Relaxed structures from a DFT study of the aqueous cleavage of the Si-C bond of SiF3-CH3 (a cluster model of a low-k organosilicate) by F⁻; 3 further explicit waters

They can include metastable forms and fragments. Learned potentials proposed many of the starting structures.

The reactants' complex (1 C, 4 F, 9 H, 3 O and 1 Si atoms, charge -1, singlet), relaxed in B3LYP-D4 in a continuum of water:
18
pbc="F F F"
F -3.256 -1.483 0.114
Si -2.04 -0.516 0.506
F -2.531 0.225 1.834
F -2.042 0.595 -0.647
C -0.481 -1.427 0.682
F 1.732 1.295 -0.677
O 0.294 0.474 -2.67
O 3.168 -0.694 0.156
O 0.1 2.017 1.207
H -0.612 -2.245 1.408
H -0.19 -1.859 -0.289
H 0.319 -0.759 1.03
H -0.616 0.503 -2.34
H 0.845 0.793 -1.901
H 2.535 -1.346 0.489
H 2.601 0.067 -0.16
H -0.545 2.605 0.79
H 0.719 1.755 0.468

The products' complex (1 C, 4 F, 9 H, 3 O and 1 Si atoms, charge -1, singlet), relaxed in B3LYP-D4 in a continuum of water:
18
pbc="F F F"
F -0.833 3.36 0.688
Si 0.294 2.102 0.743
F 1.252 3.014 1.714
F 0.54 2.265 -0.871
C -1.026 -0.599 -2.028
F 1.527 0.895 0.754
O -0.835 1.08 1.364
O -0.354 -1.589 1.894
O 1.739 -1.734 0.09
H 0.054 -0.59 -2.236
H -1.188 -0.743 -0.951
H -1.502 -1.417 -2.587
H 0.341 -1.814 1.231
H -1.464 0.362 -2.337
H 1.739 -0.759 0.191
H -0.58 0.144 1.542
H -1.137 -2.089 1.618
H 1.433 -1.888 -0.817

An intermediate (1 C, 4 F, 9 H, 3 O and 1 Si atoms, charge -1, singlet), relaxed in B3LYP-D4 in a continuum of water:
18
pbc="F F F"
F -0.497 1.062 0.995
Si 0.868 0.16 0.808
F 0.863 -1.012 -0.349
F 1.346 1.283 -0.436
C 2.389 0.485 1.822
F 0.18 -0.993 1.896
O -0.546 1.288 -2.411
O -2.205 -2.014 0.769
O -2.297 -0.755 -1.74
H 3.288 0.275 1.219
H 2.432 -0.117 2.74
H 2.433 1.552 2.097
H -1.002 2.143 -2.386
H 0.163 1.36 -1.736
H -2.2 -1.559 -0.103
H -1.39 -1.708 1.209
H -1.662 -0.031 -1.962
H -2.163 -1.419 -2.433

An intermediate (1 C, 4 F, 9 H, 3 O and 1 Si atoms, charge -1, singlet), relaxed in B3LYP-D4 in a continuum of water:
18
pbc="F F F"
F 0.278 1.197 -0.655
Si 0.3 0.709 0.978
F -0.305 2.235 1.448
F -0.131 0.07 2.504
C 2.115 1.092 1.352
F 0.552 -0.93 0.432
O -2.21 -0.729 -1.839
O -1.683 0.298 0.581
O 0.32 -1.733 -2.113
H 2.778 0.234 1.151
H 2.254 1.372 2.41
H 2.478 1.937 0.743
H 0.495 -1.468 -1.18
H -2.369 -0.039 -2.501
H -2.032 -0.351 1.213
H -1.877 -0.069 -0.33
H 0.369 -2.7 -2.116
H -1.334 -1.124 -2.077

An intermediate (1 C, 4 F, 9 H, 3 O and 1 Si atoms, charge -1, singlet), relaxed in B3LYP-D4 in a continuum of water:
18
pbc="F F F"
F -0.684 -0.286 3.089
Si -0.251 -0.856 1.514
F 0.376 -1.464 -0.007
F 0.391 -2.204 2.225
C -2.002 -0.911 0.873
F 3.067 2.508 -1.7
O 0.755 0.485 1.3
O -0.12 -0.388 -2.426
O 0.833 1.803 -1.075
H -2.081 -0.309 -0.047
H -2.269 -1.945 0.597
H -2.742 -0.541 1.597
H 0.498 -0.763 -3.072
H 0.833 1.358 -0.188
H 0.501 1.101 -1.689
H 0.041 -0.891 -1.596
H 0.718 1.107 2.042
H 2.137 2.198 -1.437
